Relaxed structures: Zr(0001) on ThO2(111) (fluorite structure)

The metal film is strained to fit the substrate, and the learned potential PET-MAD placed it. DFT then relaxed the substrate's upper half and the film's two nearest planes, with the rest of the film rigid.

The substrate's slab alone (54 O and 27 Th atoms), relaxed in r2SCAN+rVV10:
81
Lattice="5.9258 10.2637 0 -11.8516 0 0 0 0 28.9026" pbc="T T F"
O -7.902 2.281 5.5
O -3.952 2.281 5.5
O -0.001 2.281 5.5
O -5.927 5.703 5.5
O -1.977 5.703 5.5
O 1.974 5.703 5.5
O -3.952 9.124 5.5
O -0.001 9.124 5.5
O 3.949 9.124 5.5
Th -9.879 1.142 6.263
Th -5.928 1.142 6.263
Th -1.977 1.142 6.263
Th -7.903 4.563 6.263
Th -3.953 4.563 6.263
Th -0.002 4.563 6.263
Th -5.928 7.984 6.263
Th -1.977 7.984 6.263
Th 1.973 7.984 6.263
O -7.902 0 7.082
O -3.952 0 7.082
O -0.001 0 7.082
O -5.927 3.421 7.082
O -1.977 3.421 7.082
O 1.974 3.421 7.082
O -3.952 6.842 7.082
O -0.001 6.842 7.082
O 3.949 6.842 7.082
O -9.876 1.14 8.637
O -5.926 1.14 8.637
O -1.975 1.14 8.637
O -7.901 4.561 8.637
O -3.951 4.561 8.637
O 0 4.561 8.637
O -5.926 7.982 8.637
O -1.975 7.982 8.637
O 1.975 7.982 8.637
Th -7.901 0 9.46
Th -3.95 0 9.46
Th 0 0 9.46
Th -5.926 3.421 9.46
Th -1.975 3.421 9.46
Th 1.975 3.421 9.46
Th -3.951 6.842 9.46
Th 0 6.842 9.46
Th 3.95 6.842 9.46
O -7.901 2.28 10.284
O -3.95 2.28 10.284
O 0 2.28 10.284
O -5.925 5.702 10.284
O -1.975 5.702 10.284
O 1.976 5.702 10.284
O -3.95 9.123 10.284
O 0 9.123 10.284
O 3.951 9.123 10.284
O -7.9 0.001 11.839
O -3.95 0.001 11.839
O 0.001 0.001 11.839
O -5.925 3.422 11.839
O -1.974 3.422 11.839
O 1.976 3.422 11.839
O -3.95 6.843 11.839
O 0.001 6.843 11.839
O 3.952 6.843 11.839
Th -7.901 2.282 12.657
Th -3.95 2.282 12.657
Th 0 2.282 12.657
Th -5.926 5.703 12.657
Th -1.975 5.703 12.657
Th 1.976 5.703 12.657
Th -3.95 9.124 12.657
Th 0 9.124 12.657
Th 3.951 9.124 12.657
O -9.875 1.141 13.42
O -5.925 1.141 13.42
O -1.974 1.141 13.42
O -7.9 4.563 13.42
O -3.95 4.563 13.42
O 0.001 4.563 13.42
O -5.925 7.984 13.42
O -1.974 7.984 13.42
O 1.976 7.984 13.42

The strained film alone (52 Zr atoms), relaxed in r2SCAN+rVV10:
52
Lattice="5.9258 10.2637 0 -11.8516 0 0 0 0 28.9026" pbc="T T F"
Zr -4.543 0.528 15.777
Zr -1.353 1.317 15.777
Zr -10.013 2.107 15.777
Zr -6.822 2.896 15.777
Zr -3.632 3.686 15.777
Zr -0.441 4.475 15.777
Zr 2.75 5.265 15.777
Zr -5.911 6.054 15.777
Zr -2.72 6.844 15.777
Zr 0.471 7.633 15.777
Zr 3.662 8.423 15.777
Zr -4.999 9.212 15.777
Zr -1.808 10.002 15.777
Zr -9.558 0.266 18.171
Zr -6.367 1.056 18.171
Zr -3.176 1.845 18.171
Zr 0.014 2.635 18.171
Zr -8.646 3.424 18.171
Zr -5.455 4.214 18.171
Zr -2.265 5.003 18.171
Zr 0.926 5.793 18.171
Zr -7.735 6.582 18.171
Zr -4.544 7.372 18.171
Zr -1.353 8.161 18.171
Zr 1.838 8.951 18.171
Zr 5.029 9.741 18.171
Zr -4.547 0.526 20.813
Zr -1.356 1.316 20.813
Zr -10.017 2.105 20.813
Zr -6.826 2.895 20.813
Zr -3.636 3.684 20.813
Zr -0.445 4.474 20.813
Zr 2.746 5.263 20.813
Zr -5.915 6.053 20.813
Zr -2.724 6.842 20.813
Zr 0.467 7.632 20.813
Zr 3.658 8.421 20.813
Zr -5.003 9.211 20.813
Zr -1.812 10.001 20.813
Zr -9.561 0.263 23.382
Zr -6.37 1.053 23.382
Zr -3.18 1.842 23.382
Zr 0.011 2.632 23.382
Zr -8.65 3.421 23.382
Zr -5.459 4.211 23.382
Zr -2.268 5 23.382
Zr 0.923 5.79 23.382
Zr -7.738 6.579 23.382
Zr -4.547 7.369 23.382
Zr -1.356 8.158 23.382
Zr 1.834 8.948 23.382
Zr 5.025 9.737 23.382
